Relaxed structures from a DFT study of an adlayer of CO on Si-terminated IrSi(011) (axes b < a < c)

They can include metastable forms and reference structures, such as a clean host or a free molecule. Learned potentials proposed many of the starting structures, and made any amorphous part.

A slab (CIr48OSi48), relaxed in rev-vdW-DF2 with the first 48 atoms held:
98
Lattice="13.176 0 0 -5.5698 11.9409 0 0 0 25" pbc="T T F"
Si 6.923 2.416 6
Si -0.296 2.818 6
Si 2.237 5.401 6
Si 8.194 5.803 6
Si -2.449 8.386 6
Si 3.507 8.788 6
Si 6.04 11.371 6
Si -1.179 11.774 6
Ir 0.398 0.6 6.788
Ir 4.62 2.107 6.788
Ir 8.888 3.585 6.788
Ir -0.066 5.092 6.788
Ir 4.201 6.571 6.788
Ir 8.423 8.078 6.788
Ir -0.485 9.556 6.788
Ir 3.737 11.063 6.788
Ir 6.696 0.194 7.05
Ir 10.963 1.672 7.05
Ir 2.009 3.179 7.05
Ir 6.277 4.657 7.05
Ir -2.677 6.164 7.05
Ir 1.59 7.643 7.05
Ir 5.812 9.15 7.05
Ir -3.096 10.628 7.05
Si 2.703 0.961 7.837
Si 8.66 1.364 7.837
Si 11.193 3.947 7.837
Si 3.973 4.349 7.837
Si 6.506 6.932 7.837
Si -0.713 7.334 7.837
Si 1.82 9.917 7.837
Si 7.777 10.319 7.837
Si 12.434 0.724 8.916
Si 5.215 1.126 8.916
Si 7.747 3.709 8.916
Si 0.528 4.111 8.916
Si 3.061 6.694 8.916
Si 9.018 7.096 8.916
Si -1.625 9.68 8.916
Si 4.331 10.082 8.916
Ir 10.131 0.415 9.704
Ir 1.222 1.894 9.704
Ir 5.444 3.401 9.704
Ir 9.712 4.879 9.704
Ir 0.758 6.386 9.704
Ir 5.025 7.864 9.704
Ir -3.929 9.371 9.704
Ir 0.339 10.849 9.704
Ir 7.526 1.504 9.914
Ir -1.375 2.977 9.914
Ir 2.845 4.494 9.927
Ir 7.107 5.96 9.904
Ir -1.845 7.478 9.911
Ir 2.428 8.95 9.906
Ir 6.644 10.462 9.913
Ir -2.258 11.939 9.918
Si 9.508 2.652 10.744
Si -1.166 5.258 10.736
Si 7.324 8.237 10.734
Si 0.14 8.627 10.741
Si 2.63 11.229 10.746
Si -4.551 11.61 10.748
Si 3.512 2.275 10.754
Si 4.797 5.654 10.785
Si 0.128 2.151 11.879
Si 6.147 2.501 11.874
Si 8.593 5.13 11.87
Si 1.5 5.486 11.869
Si 3.915 8.096 11.887
Si -3.218 8.488 11.879
Si -0.758 11.111 11.883
Si 5.266 11.467 11.879
Ir 6.863 0.297 12.605
Ir 10.99 1.867 12.596
Ir 2.174 3.282 12.605
Ir 6.264 4.871 12.565
Ir -2.517 6.262 12.572
Ir 1.619 7.825 12.586
Ir 5.972 9.237 12.573
Ir -3.064 10.825 12.604
Ir 4.205 1.351 12.821
Ir 8.374 2.896 12.799
Ir -0.469 4.343 12.796
Ir 8.022 7.324 12.803
Ir -0.987 8.865 12.803
Ir 3.331 10.305 12.798
Ir 7.499 11.848 12.81
Ir 3.664 5.878 13.195
Si 9.115 0.652 13.414
Si 1.869 1.068 13.44
Si 4.449 3.611 13.437
Si 10.36 4.056 13.407
Si -0.274 6.624 13.386
Si 5.731 7.048 13.44
Si 8.227 9.613 13.403
Si 0.994 10.024 13.418
C 2.895 6.054 14.911
O 2.468 6.189 15.977

A slab (CIr48OSi48), relaxed in rev-vdW-DF2 with the first 48 atoms held:
98
Lattice="13.176 0 0 -5.5698 11.9409 0 0 0 25" pbc="T T F"
Si 6.923 2.416 6
Si -0.296 2.818 6
Si 2.237 5.401 6
Si 8.194 5.803 6
Si -2.449 8.386 6
Si 3.507 8.788 6
Si 6.04 11.371 6
Si -1.179 11.774 6
Ir 0.398 0.6 6.788
Ir 4.62 2.107 6.788
Ir 8.888 3.585 6.788
Ir -0.066 5.092 6.788
Ir 4.201 6.571 6.788
Ir 8.423 8.078 6.788
Ir -0.485 9.556 6.788
Ir 3.737 11.063 6.788
Ir 6.696 0.194 7.05
Ir 10.963 1.672 7.05
Ir 2.009 3.179 7.05
Ir 6.277 4.657 7.05
Ir -2.677 6.164 7.05
Ir 1.59 7.643 7.05
Ir 5.812 9.15 7.05
Ir -3.096 10.628 7.05
Si 2.703 0.961 7.837
Si 8.66 1.364 7.837
Si 11.193 3.947 7.837
Si 3.973 4.349 7.837
Si 6.506 6.932 7.837
Si -0.713 7.334 7.837
Si 1.82 9.917 7.837
Si 7.777 10.319 7.837
Si 12.434 0.724 8.916
Si 5.215 1.126 8.916
Si 7.747 3.709 8.916
Si 0.528 4.111 8.916
Si 3.061 6.694 8.916
Si 9.018 7.096 8.916
Si -1.625 9.68 8.916
Si 4.331 10.082 8.916
Ir 10.131 0.415 9.704
Ir 1.222 1.894 9.704
Ir 5.444 3.401 9.704
Ir 9.712 4.879 9.704
Ir 0.758 6.386 9.704
Ir 5.025 7.864 9.704
Ir -3.929 9.371 9.704
Ir 0.339 10.849 9.704
Ir 7.527 1.508 9.915
Ir -1.368 2.984 9.918
Ir 7.116 5.959 9.914
Ir -1.844 7.478 9.916
Ir 2.427 8.95 9.915
Ir 6.643 10.464 9.915
Ir -2.262 11.935 9.91
Ir 2.837 4.473 10.013
Si 3.531 2.259 10.743
Si -1.173 5.266 10.74
Si 7.316 8.246 10.749
Si 2.63 11.233 10.746
Si -4.549 11.609 10.735
Si 9.512 2.653 10.752
Si 4.85 5.64 10.751
Si 0.138 8.629 10.756
Si 0.148 2.192 11.877
Si 6.162 2.541 11.869
Si 8.624 5.148 11.88
Si 1.468 5.52 11.874
Si 3.927 8.133 11.885
Si -3.22 8.475 11.882
Si -0.758 11.137 11.879
Si 5.262 11.483 11.883
Ir 6.847 0.327 12.594
Ir 11.008 1.873 12.604
Ir 6.34 4.869 12.623
Ir -2.511 6.272 12.592
Ir 1.627 7.848 12.613
Ir 5.976 9.272 12.597
Ir -3.053 10.804 12.582
Ir 4.191 1.411 12.833
Ir 8.395 2.9 12.818
Ir -0.498 4.375 12.828
Ir 3.72 5.882 12.792
Ir 8.012 7.338 12.813
Ir -0.982 8.881 12.817
Ir 3.321 10.331 12.812
Ir 7.517 11.862 12.797
Ir 2.113 3.374 13.012
Si 9.115 0.667 13.418
Si 1.903 0.997 13.402
Si 10.356 4.063 13.434
Si -0.266 6.66 13.42
Si 5.674 7.06 13.423
Si 8.23 9.615 13.409
Si 0.99 10.05 13.418
Si 4.525 3.662 13.469
C 1.566 3.736 14.756
O 1.281 3.95 15.857

A slab (CIr48OSi48), relaxed in rev-vdW-DF2 with the first 48 atoms held:
98
Lattice="13.176 0 0 -5.5698 11.9409 0 0 0 25" pbc="T T F"
Si 6.923 2.416 6
Si -0.296 2.818 6
Si 2.237 5.401 6
Si 8.194 5.803 6
Si -2.449 8.386 6
Si 3.507 8.788 6
Si 6.04 11.371 6
Si -1.179 11.774 6
Ir 0.398 0.6 6.788
Ir 4.62 2.107 6.788
Ir 8.888 3.585 6.788
Ir -0.066 5.092 6.788
Ir 4.201 6.571 6.788
Ir 8.423 8.078 6.788
Ir -0.485 9.556 6.788
Ir 3.737 11.063 6.788
Ir 6.696 0.194 7.05
Ir 10.963 1.672 7.05
Ir 2.009 3.179 7.05
Ir 6.277 4.657 7.05
Ir -2.677 6.164 7.05
Ir 1.59 7.643 7.05
Ir 5.812 9.15 7.05
Ir -3.096 10.628 7.05
Si 2.703 0.961 7.837
Si 8.66 1.364 7.837
Si 11.193 3.947 7.837
Si 3.973 4.349 7.837
Si 6.506 6.932 7.837
Si -0.713 7.334 7.837
Si 1.82 9.917 7.837
Si 7.777 10.319 7.837
Si 12.434 0.724 8.916
Si 5.215 1.126 8.916
Si 7.747 3.709 8.916
Si 0.528 4.111 8.916
Si 3.061 6.694 8.916
Si 9.018 7.096 8.916
Si -1.625 9.68 8.916
Si 4.331 10.082 8.916
Ir 10.131 0.415 9.704
Ir 1.222 1.894 9.704
Ir 5.444 3.401 9.704
Ir 9.712 4.879 9.704
Ir 0.758 6.386 9.704
Ir 5.025 7.864 9.704
Ir -3.929 9.371 9.704
Ir 0.339 10.849 9.704
Ir 7.53 1.508 9.92
Ir -1.374 2.982 9.916
Ir 2.837 4.492 9.918
Ir 7.11 5.959 9.906
Ir -1.844 7.483 9.918
Ir 2.433 8.965 9.932
Ir -2.256 11.928 9.916
Ir 6.64 10.447 9.976
Si 3.514 2.275 10.746
Si -1.177 5.268 10.748
Si 4.82 5.641 10.73
Si 7.335 8.23 10.722
Si 2.646 11.229 10.745
Si 9.511 2.663 10.753
Si 0.141 8.621 10.758
Si -4.534 11.609 10.752
Si 0.125 2.168 11.885
Si 6.157 2.488 11.876
Si 8.609 5.18 11.88
Si 1.453 5.51 11.882
Si 3.921 8.154 11.854
Si -3.231 8.512 11.885
Si -0.754 11.105 11.886
Si 5.273 11.502 11.875
Ir 6.91 0.26 12.563
Ir 10.996 1.894 12.608
Ir 2.178 3.291 12.6
Ir 6.306 4.837 12.569
Ir -2.528 6.302 12.602
Ir 1.634 7.847 12.613
Ir -3.053 10.834 12.632
Ir 4.223 1.352 12.8
Ir 8.382 2.921 12.81
Ir -0.482 4.362 12.812
Ir 3.698 5.879 12.788
Ir 7.973 7.384 12.817
Ir -0.987 8.867 12.822
Ir 7.505 11.856 12.795
Ir 5.874 9.296 12.892
Ir 3.344 10.361 13.078
Si 1.873 1.084 13.418
Si 4.433 3.635 13.408
Si 10.357 4.092 13.42
Si -0.261 6.636 13.429
Si 5.676 6.978 13.41
Si 9.117 0.74 13.452
Si 8.251 9.64 13.454
Si 0.979 10.015 13.459
C 4.731 9.75 14.482
O 4.741 9.748 15.661

A slab (CIr48OSi48), relaxed in rev-vdW-DF2 with the first 48 atoms held:
98
Lattice="13.176 0 0 -5.5698 11.9409 0 0 0 25" pbc="T T F"
Si 6.923 2.416 6
Si -0.296 2.818 6
Si 2.237 5.401 6
Si 8.194 5.803 6
Si -2.449 8.386 6
Si 3.507 8.788 6
Si 6.04 11.371 6
Si -1.179 11.774 6
Ir 0.398 0.6 6.788
Ir 4.62 2.107 6.788
Ir 8.888 3.585 6.788
Ir -0.066 5.092 6.788
Ir 4.201 6.571 6.788
Ir 8.423 8.078 6.788
Ir -0.485 9.556 6.788
Ir 3.737 11.063 6.788
Ir 6.696 0.194 7.05
Ir 10.963 1.672 7.05
Ir 2.009 3.179 7.05
Ir 6.277 4.657 7.05
Ir -2.677 6.164 7.05
Ir 1.59 7.643 7.05
Ir 5.812 9.15 7.05
Ir -3.096 10.628 7.05
Si 2.703 0.961 7.837
Si 8.66 1.364 7.837
Si 11.193 3.947 7.837
Si 3.973 4.349 7.837
Si 6.506 6.932 7.837
Si -0.713 7.334 7.837
Si 1.82 9.917 7.837
Si 7.777 10.319 7.837
Si 12.434 0.724 8.916
Si 5.215 1.126 8.916
Si 7.747 3.709 8.916
Si 0.528 4.111 8.916
Si 3.061 6.694 8.916
Si 9.018 7.096 8.916
Si -1.625 9.68 8.916
Si 4.331 10.082 8.916
Ir 10.131 0.415 9.704
Ir 1.222 1.894 9.704
Ir 5.444 3.401 9.704
Ir 9.712 4.879 9.704
Ir 0.758 6.386 9.704
Ir 5.025 7.864 9.704
Ir -3.929 9.371 9.704
Ir 0.339 10.849 9.704
Ir 7.53 1.514 9.919
Ir -1.37 2.996 9.933
Ir 7.117 5.959 9.916
Ir -1.842 7.479 9.92
Ir 2.429 8.954 9.916
Ir 6.641 10.463 9.918
Ir -2.262 11.931 9.907
Ir 2.838 4.478 9.977
Si 3.534 2.261 10.723
Si -1.157 5.26 10.747
Si 7.318 8.246 10.75
Si -4.552 11.612 10.732
Si 9.514 2.651 10.761
Si 4.84 5.64 10.755
Si 0.139 8.634 10.756
Si 2.627 11.239 10.751
Si 0.122 2.192 11.856
Si 6.147 2.551 11.886
Si 8.625 5.143 11.887
Si 1.474 5.542 11.876
Si 3.934 8.147 11.885
Si -3.211 8.467 11.878
Si -0.757 11.158 11.88
Si 5.261 11.489 11.883
Ir 6.851 0.341 12.606
Ir 11.013 1.886 12.618
Ir 6.326 4.872 12.637
Ir -2.457 6.24 12.567
Ir 1.63 7.874 12.615
Ir 5.987 9.271 12.606
Ir -3.06 10.817 12.574
Ir 4.176 1.421 12.82
Ir 8.392 2.905 12.826
Ir 3.707 5.894 12.799
Ir 8.032 7.331 12.805
Ir -0.985 8.901 12.816
Ir 3.327 10.341 12.816
Ir 7.506 11.857 12.792
Ir 2.077 3.335 12.891
Ir -0.454 4.402 13.083
Si 9.117 0.674 13.431
Si 1.879 1.018 13.41
Si 5.681 7.064 13.421
Si 8.242 9.615 13.409
Si 0.99 10.072 13.423
Si 4.452 3.678 13.453
Si 10.357 4.055 13.461
Si -0.25 6.72 13.454
C 0.937 3.796 14.483
O 0.955 3.802 15.662

A slab (C4Ir48O4Si48), relaxed in rev-vdW-DF2 with the first 48 atoms held:
104
Lattice="13.176 0 0 -5.5698 11.9409 0 0 0 25" pbc="T T F"
Si 6.923 2.416 6
Si -0.296 2.818 6
Si 2.237 5.401 6
Si 8.194 5.803 6
Si -2.449 8.386 6
Si 3.507 8.788 6
Si 6.04 11.371 6
Si -1.179 11.774 6
Ir 0.398 0.6 6.788
Ir 4.62 2.107 6.788
Ir 8.888 3.585 6.788
Ir -0.066 5.092 6.788
Ir 4.201 6.571 6.788
Ir 8.423 8.078 6.788
Ir -0.485 9.556 6.788
Ir 3.737 11.063 6.788
Ir 6.696 0.194 7.05
Ir 10.963 1.672 7.05
Ir 2.009 3.179 7.05
Ir 6.277 4.657 7.05
Ir -2.677 6.164 7.05
Ir 1.59 7.643 7.05
Ir 5.812 9.15 7.05
Ir -3.096 10.628 7.05
Si 2.703 0.961 7.837
Si 8.66 1.364 7.837
Si 11.193 3.947 7.837
Si 3.973 4.349 7.837
Si 6.506 6.932 7.837
Si -0.713 7.334 7.837
Si 1.82 9.917 7.837
Si 7.777 10.319 7.837
Si 12.434 0.724 8.916
Si 5.215 1.126 8.916
Si 7.747 3.709 8.916
Si 0.528 4.111 8.916
Si 3.061 6.694 8.916
Si 9.018 7.096 8.916
Si -1.625 9.68 8.916
Si 4.331 10.082 8.916
Ir 10.131 0.415 9.704
Ir 1.222 1.894 9.704
Ir 5.444 3.401 9.704
Ir 9.712 4.879 9.704
Ir 0.758 6.386 9.704
Ir 5.025 7.864 9.704
Ir -3.929 9.371 9.704
Ir 0.339 10.849 9.704
Ir 3.31 -0.001 9.928
Ir 7.536 1.5 9.915
Ir -1.38 2.978 9.909
Ir 2.846 4.487 9.92
Ir 7.111 5.971 9.9
Ir -1.836 7.486 9.92
Ir 2.427 8.957 9.915
Ir 6.653 10.468 9.919
Si -1.159 5.254 10.721
Si 7.321 8.25 10.727
Si 0.143 8.631 10.742
Si 3.533 2.255 10.784
Si 9.476 2.666 10.768
Si 4.784 5.667 10.76
Si 2.652 11.214 10.79
Si -4.544 11.605 10.75
Si 0.113 2.124 11.855
Si 6.164 2.452 11.852
Si 8.591 5.096 11.866
Si 1.504 5.482 11.854
Si 3.895 8.135 11.868
Si -3.232 8.496 11.871
Si -0.787 11.132 11.858
Si 5.233 11.437 11.879
Ir 10.94 1.876 12.546
Ir 6.252 4.841 12.493
Ir 6.897 0.27 12.569
Ir 2.212 3.25 12.577
Ir -2.513 6.249 12.558
Ir 1.626 7.833 12.591
Ir 5.966 9.236 12.585
Ir -3.065 10.822 12.631
Ir -0.452 4.314 12.776
Ir 8.015 7.297 12.776
Ir -0.998 8.855 12.805
Ir 7.475 11.826 12.799
Ir 4.228 1.305 13.205
Ir 8.334 2.895 13.181
Ir 3.652 5.877 13.183
Ir 3.334 10.269 13.228
Si 1.822 1.067 13.439
Si 4.43 3.646 13.419
Si 10.419 4.061 13.408
Si -0.271 6.611 13.379
Si 5.725 7.027 13.392
Si 8.227 9.589 13.424
Si 0.953 10.016 13.424
Si 9.128 0.669 13.474
C 4.753 0.654 14.896
C 7.526 3.152 14.867
C 2.893 6.046 14.905
C 3.841 9.611 14.922
O 7.086 3.32 15.924
O 5.062 0.311 15.957
O 2.463 6.175 15.97
O 4.151 9.251 15.975

A slab (C4Ir48O4Si48), relaxed in rev-vdW-DF2 with the first 48 atoms held:
104
Lattice="13.176 0 0 -5.5698 11.9409 0 0 0 25" pbc="T T F"
Si 6.923 2.416 6
Si -0.296 2.818 6
Si 2.237 5.401 6
Si 8.194 5.803 6
Si -2.449 8.386 6
Si 3.507 8.788 6
Si 6.04 11.371 6
Si -1.179 11.774 6
Ir 0.398 0.6 6.788
Ir 4.62 2.107 6.788
Ir 8.888 3.585 6.788
Ir -0.066 5.092 6.788
Ir 4.201 6.571 6.788
Ir 8.423 8.078 6.788
Ir -0.485 9.556 6.788
Ir 3.737 11.063 6.788
Ir 6.696 0.194 7.05
Ir 10.963 1.672 7.05
Ir 2.009 3.179 7.05
Ir 6.277 4.657 7.05
Ir -2.677 6.164 7.05
Ir 1.59 7.643 7.05
Ir 5.812 9.15 7.05
Ir -3.096 10.628 7.05
Si 2.703 0.961 7.837
Si 8.66 1.364 7.837
Si 11.193 3.947 7.837
Si 3.973 4.349 7.837
Si 6.506 6.932 7.837
Si -0.713 7.334 7.837
Si 1.82 9.917 7.837
Si 7.777 10.319 7.837
Si 12.434 0.724 8.916
Si 5.215 1.126 8.916
Si 7.747 3.709 8.916
Si 0.528 4.111 8.916
Si 3.061 6.694 8.916
Si 9.018 7.096 8.916
Si -1.625 9.68 8.916
Si 4.331 10.082 8.916
Ir 10.131 0.415 9.704
Ir 1.222 1.894 9.704
Ir 5.444 3.401 9.704
Ir 9.712 4.879 9.704
Ir 0.758 6.386 9.704
Ir 5.025 7.864 9.704
Ir -3.929 9.371 9.704
Ir 0.339 10.849 9.704
Ir 7.531 1.502 9.911
Ir -1.376 2.988 9.912
Ir 2.845 4.497 9.916
Ir 7.111 5.972 9.925
Ir -1.841 7.471 9.909
Ir 2.426 8.958 9.927
Ir 6.648 10.456 9.913
Ir -2.266 11.937 9.908
Si 3.517 2.277 10.725
Si 9.502 2.66 10.725
Si 4.82 5.64 10.739
Si 0.129 8.618 10.737
Si -1.145 5.244 10.78
Si 7.333 8.23 10.784
Si 2.658 11.213 10.771
Si -4.594 11.629 10.756
Si -0.796 11.083 11.85
Si 0.082 2.151 11.86
Si 6.131 2.497 11.862
Si 8.569 5.164 11.855
Si 1.414 5.474 11.88
Si 3.89 8.126 11.854
Si -3.27 8.424 11.866
Si 5.259 11.408 11.855
Ir 10.966 1.827 12.544
Ir -3.142 10.81 12.517
Ir 6.88 0.256 12.551
Ir 2.158 3.258 12.57
Ir 6.291 4.834 12.598
Ir -2.497 6.232 12.557
Ir 1.586 7.815 12.598
Ir 6.007 9.213 12.564
Ir 4.207 1.318 12.778
Ir 8.357 2.885 12.791
Ir 3.666 5.858 12.79
Ir -1.037 8.848 12.788
Ir 3.334 10.243 13.149
Ir -0.48 4.282 13.171
Ir 8.014 7.261 13.215
Ir 7.443 11.839 13.174
Si 9.07 0.682 13.405
Si 1.911 1.053 13.382
Si 4.413 3.616 13.416
Si 10.315 4.037 13.397
Si 5.624 7.015 13.412
Si 0.926 10.022 13.414
Si -0.297 6.66 13.454
Si 8.231 9.608 13.464
C 12.224 0.147 14.869
C -0.006 3.679 14.9
C 8.503 6.606 14.914
C 3.799 9.631 14.877
O 11.801 0.312 15.933
O 4.091 9.303 15.947
O 0.303 3.354 15.965
O 8.805 6.252 15.973

A slab (C4Ir48O4Si48), relaxed in rev-vdW-DF2 with the first 48 atoms held:
104
Lattice="13.176 0 0 -5.5698 11.9409 0 0 0 25" pbc="T T F"
Si 6.923 2.416 6
Si -0.296 2.818 6
Si 2.237 5.401 6
Si 8.194 5.803 6
Si -2.449 8.386 6
Si 3.507 8.788 6
Si 6.04 11.371 6
Si -1.179 11.774 6
Ir 0.398 0.6 6.788
Ir 4.62 2.107 6.788
Ir 8.888 3.585 6.788
Ir -0.066 5.092 6.788
Ir 4.201 6.571 6.788
Ir 8.423 8.078 6.788
Ir -0.485 9.556 6.788
Ir 3.737 11.063 6.788
Ir 6.696 0.194 7.05
Ir 10.963 1.672 7.05
Ir 2.009 3.179 7.05
Ir 6.277 4.657 7.05
Ir -2.677 6.164 7.05
Ir 1.59 7.643 7.05
Ir 5.812 9.15 7.05
Ir -3.096 10.628 7.05
Si 2.703 0.961 7.837
Si 8.66 1.364 7.837
Si 11.193 3.947 7.837
Si 3.973 4.349 7.837
Si 6.506 6.932 7.837
Si -0.713 7.334 7.837
Si 1.82 9.917 7.837
Si 7.777 10.319 7.837
Si 12.434 0.724 8.916
Si 5.215 1.126 8.916
Si 7.747 3.709 8.916
Si 0.528 4.111 8.916
Si 3.061 6.694 8.916
Si 9.018 7.096 8.916
Si -1.625 9.68 8.916
Si 4.331 10.082 8.916
Ir 10.131 0.415 9.704
Ir 1.222 1.894 9.704
Ir 5.444 3.401 9.704
Ir 9.712 4.879 9.704
Ir 0.758 6.386 9.704
Ir 5.025 7.864 9.704
Ir -3.929 9.371 9.704
Ir 0.339 10.849 9.704
Ir 7.531 1.498 9.918
Ir -1.381 2.985 9.911
Ir 2.845 4.495 9.907
Ir 7.116 5.978 9.919
Ir -1.841 7.471 9.913
Ir 2.429 8.958 9.926
Ir 6.647 10.46 9.919
Ir -2.265 11.934 9.907
Si 3.528 2.27 10.716
Si 4.825 5.646 10.728
Si 7.305 8.256 10.746
Si 0.131 8.624 10.735
Si 9.476 2.67 10.768
Si -1.141 5.233 10.768
Si 2.652 11.211 10.788
Si -4.584 11.623 10.767
Si 0.059 2.125 11.854
Si 6.194 2.478 11.857
Si 8.59 5.093 11.876
Si 1.425 5.472 11.871
Si 3.901 8.144 11.863
Si -3.248 8.435 11.852
Si -0.776 11.084 11.852
Si 5.263 11.423 11.861
Ir 10.923 1.868 12.52
Ir 2.15 3.24 12.527
Ir -2.486 6.214 12.545
Ir -3.123 10.815 12.539
Ir 6.891 0.262 12.575
Ir 6.291 4.824 12.581
Ir 1.599 7.821 12.585
Ir 5.96 9.244 12.619
Ir 4.223 1.32 12.77
Ir 3.668 5.859 12.771
Ir 7.995 7.285 12.786
Ir -1.029 8.843 12.796
Ir 8.329 2.88 13.241
Ir -0.473 4.282 13.18
Ir 3.321 10.262 13.221
Ir 7.436 11.833 13.153
Si 1.915 1.046 13.382
Si 4.399 3.616 13.356
Si -0.287 6.658 13.434
Si 5.652 7.008 13.399
Si 8.248 9.553 13.429
Si 0.93 10.013 13.43
Si 9.103 0.657 13.45
Si 10.36 4.061 13.466
C 12.231 0.106 14.861
C 7.509 3.052 14.93
C 0.057 3.652 14.881
C 3.815 9.599 14.918
O 11.801 0.253 15.925
O 0.374 3.323 15.943
O 7.055 3.171 15.986
O 4.103 9.252 15.982

A slab (C4Ir48O4Si48), relaxed in rev-vdW-DF2 with the first 48 atoms held:
104
Lattice="13.176 0 0 -5.5698 11.9409 0 0 0 25" pbc="T T F"
Si 6.923 2.416 6
Si -0.296 2.818 6
Si 2.237 5.401 6
Si 8.194 5.803 6
Si -2.449 8.386 6
Si 3.507 8.788 6
Si 6.04 11.371 6
Si -1.179 11.774 6
Ir 0.398 0.6 6.788
Ir 4.62 2.107 6.788
Ir 8.888 3.585 6.788
Ir -0.066 5.092 6.788
Ir 4.201 6.571 6.788
Ir 8.423 8.078 6.788
Ir -0.485 9.556 6.788
Ir 3.737 11.063 6.788
Ir 6.696 0.194 7.05
Ir 10.963 1.672 7.05
Ir 2.009 3.179 7.05
Ir 6.277 4.657 7.05
Ir -2.677 6.164 7.05
Ir 1.59 7.643 7.05
Ir 5.812 9.15 7.05
Ir -3.096 10.628 7.05
Si 2.703 0.961 7.837
Si 8.66 1.364 7.837
Si 11.193 3.947 7.837
Si 3.973 4.349 7.837
Si 6.506 6.932 7.837
Si -0.713 7.334 7.837
Si 1.82 9.917 7.837
Si 7.777 10.319 7.837
Si 12.434 0.724 8.916
Si 5.215 1.126 8.916
Si 7.747 3.709 8.916
Si 0.528 4.111 8.916
Si 3.061 6.694 8.916
Si 9.018 7.096 8.916
Si -1.625 9.68 8.916
Si 4.331 10.082 8.916
Ir 10.131 0.415 9.704
Ir 1.222 1.894 9.704
Ir 5.444 3.401 9.704
Ir 9.712 4.879 9.704
Ir 0.758 6.386 9.704
Ir 5.025 7.864 9.704
Ir -3.929 9.371 9.704
Ir 0.339 10.849 9.704
Ir 7.531 1.499 9.919
Ir -1.38 2.986 9.911
Ir 2.846 4.495 9.907
Ir 7.117 5.978 9.919
Ir -1.84 7.471 9.913
Ir 2.43 8.959 9.927
Ir 6.647 10.461 9.92
Ir -2.265 11.934 9.908
Si 3.528 2.271 10.716
Si 4.825 5.646 10.729
Si 7.305 8.257 10.748
Si 0.132 8.624 10.736
Si 9.476 2.67 10.77
Si -1.141 5.234 10.769
Si 2.652 11.212 10.79
Si -4.584 11.623 10.768
Si 0.062 2.13 11.855
Si 6.197 2.482 11.858
Si 8.594 5.098 11.877
Si 1.428 5.478 11.871
Si 3.904 8.15 11.864
Si -3.246 8.44 11.853
Si -0.772 11.088 11.852
Si 5.266 11.429 11.862
Ir 10.926 1.873 12.524
Ir 2.153 3.244 12.527
Ir -2.483 6.219 12.547
Ir -3.12 10.82 12.541
Ir 6.895 0.268 12.579
Ir 6.294 4.828 12.582
Ir 1.603 7.826 12.588
Ir 5.963 9.25 12.623
Ir 4.227 1.325 12.772
Ir 3.671 5.863 12.773
Ir 7.998 7.29 12.788
Ir -1.026 8.848 12.799
Ir 8.334 2.889 13.242
Ir -0.467 4.289 13.181
Ir 3.325 10.269 13.224
Ir 7.44 11.84 13.155
Si 1.919 1.05 13.382
Si 4.402 3.621 13.356
Si -0.283 6.664 13.436
Si 5.655 7.013 13.4
Si 8.25 9.558 13.431
Si 0.934 10.018 13.433
Si 9.105 0.664 13.454
Si 10.366 4.066 13.469
C 12.239 0.132 14.863
C 7.52 3.09 14.931
C 0.09 3.674 14.88
C 3.834 9.616 14.92
O 11.81 0.292 15.926
O 0.426 3.355 15.939
O 7.073 3.231 15.987
O 4.132 9.276 15.984
